Relaxed crystal structures

ZnIn2TiO6 (R3), relaxed in r2SCAN:
{"group": "R3", "cell": {"a": 5.308, "c": 14.146}, "sites": [["Ti", "3a", 0, 0, 0.15], ["Zn", "3a", 0, 0, 0.3639], ["In", "3a", 0, 0, 0.6492], ["In", "3a", 0, 0, 0.8657], ["O", "9b", 0.2798, 0.9914, 0.2513], ["O", "9b", 0.6679, 0.9715, 0.7559]]}
